Relaxed crystal structures

Y3IrGe2 (Cmcm), relaxed in r2SCAN:
{"group": "Cmcm", "cell": {"a": 4.148, "b": 31.782, "c": 4.086}, "sites": [["Y", "4c", 0, 0.0472, 0.25], ["Y", "4c", 0, 0.3763, 0.25], ["Y", "4c", 0, 0.7154, 0.25], ["Ir", "4c", 0, 0.8083, 0.25], ["Ge", "4c", 0, 0.1411, 0.25], ["Ge", "4c", 0, 0.4711, 0.25]]}

Y8Ir (P-3m1), relaxed in r2SCAN:
{"group": "P-3m1", "cell": {"a": 3.741, "c": 23.896}, "sites": [["Ir", "1a", 0, 0, 0], ["Y", "2d", "1/3", "2/3", 0.0704], ["Y", "2d", "1/3", "2/3", 0.7981], ["Y", "2d", "1/3", "2/3", 0.32], ["Y", "2d", "1/3", "2/3", 0.5609]]}

Y8Ir (P-3m1), relaxed in PBEsol:
{"group": "P-3m1", "cell": {"a": 3.665, "c": 23.284}, "sites": [["Ir", "1a", 0, 0, 0], ["Y", "2d", "1/3", "2/3", 0.0734], ["Y", "2d", "1/3", "2/3", 0.7959], ["Y", "2d", "1/3", "2/3", 0.3216], ["Y", "2d", "1/3", "2/3", 0.5594]]}

IrGe4 (P3121), relaxed in r2SCAN:
{"group": "P3_121", "cell": {"a": 6.246, "c": 7.812}, "sites": [["Ir", "3b", 0.3174, 0, "5/6"], ["Ge", "3a", 0.0734, 0, "1/3"], ["Ge", "3a", 0.6159, 0, "1/3"], ["Ge", "6c", 0.2196, 0.4811, 0.4503]]}

Y3IrGe2 (Pnma), relaxed in r2SCAN:
{"group": "Pnma", "cell": {"a": 11.681, "b": 4.204, "c": 11.33}, "sites": [["Y", "4c", 0.0559, 0.25, 0.1292], ["Y", "4c", 0.2232, 0.25, 0.8006], ["Y", "4c", 0.381, 0.25, 0.0538], ["Ir", "4c", 0.1301, 0.25, 0.3715], ["Ge", "4c", 0.3107, 0.25, 0.5003], ["Ge", "4c", 0.49, 0.25, 0.8099]]}

Y3Ir2Ge6 (Immm), relaxed in r2SCAN:
{"group": "Immm", "cell": {"a": 4.092, "b": 4.036, "c": 26.695}, "sites": [["Y", "2a", 0, 0, 0], ["Y", "4j", 0.5, 0, 0.3478], ["Ir", "4i", 0, 0, 0.2498], ["Ge", "4i", 0, 0, 0.4512], ["Ge", "4j", 0.5, 0, 0.106], ["Ge", "4j", 0.5, 0, 0.1993]]}
